Computed properties of Cu2ZnBr4 (I-42m)

The starting structure is a guess, made by putting other elements into a structure that a learned potential had relaxed, and scaling its cell.

We optimised the atoms and lattice with plane-wave HSE06 in VASP, keeping the symmetry. We then ran PBEsol+U (VASP; U = 7 eV on Cu d, U = 7.5 eV on Zn d) on the result. For comparison we relaxed it with r2SCAN (VASP).

Computing times, on virtual CPUs of a shared AMD EPYC server
Method | k-points | One run
HSE06 (VASP) | 2×2×2 | 7.1 min on 1 CPU
r2SCAN (VASP) | 6×6×6 | 3.9 min on 4 CPUs
PBEsol+U (VASP) | 6×6×6 | 2.8 min on 1 CPU
HSEsol (VASP) | 4×4×4 | 8.7 min on 16 CPUs
One run is the wall time to compute the 7-atom cell from scratch, at fixed geometry with those k-points, plus any analysis of its bands, orbitals and charges, which differs between methods. Semilocal runs correct the energies, forces and stresses of HSE06 (VASP) for a coarse k-mesh, and a single run's time leaves them out.

The formation energy's elemental references include the Br2 molecule. The HSE06 k-mesh is coarse, which can put its gap about 0.1 eV off.

data_Cu2ZnBr4
_symmetry_space_group_name_H-M 'I-42m'
_symmetry_Int_Tables_number 121
_cell_length_a 5.786
_cell_length_b 5.786
_cell_length_c 11.187
_cell_angle_alpha 90
_cell_angle_beta 90
_cell_angle_gamma 90
loop_
_atom_site_label
_atom_site_fract_x
_atom_site_fract_y
_atom_site_fract_z
Cu1 0 0.5 0.25
Zn1 0 0 0
Br1 0.245 0.245 0.1239

Zn has 4 Br at 2.44 Å; Cu has 4 Br at 2.49 Å.

Property | HSE06 | r2SCAN | PBEsol+U
Band gap (eV) | 2.86 | 1.59 | 2.32
Formation energy (eV/atom) | −0.791 | −0.750 | n/a
Volume per atom (Å³) | 26.75 | 25.39 | n/a
Harmonic-mean electron mass (m_e) | n/a | 0.269 | n/a
Harmonic-mean hole mass (m_e) | n/a | 1.19 | n/a

In HSE06 the gap is direct; the valence edge is mainly Cu d and Br p; the conduction edge is mainly Br s, Cu s and Zn s. PBEsol in the program GPAW disagrees on the harmonic-mean hole mass, giving 0.87 m_e. EV93 in the program VASP disagrees on the harmonic-mean hole mass, giving 1.49 m_e.

At 0 K, PBEsol in the program VASP finds no imaginary vibration at the zone centre.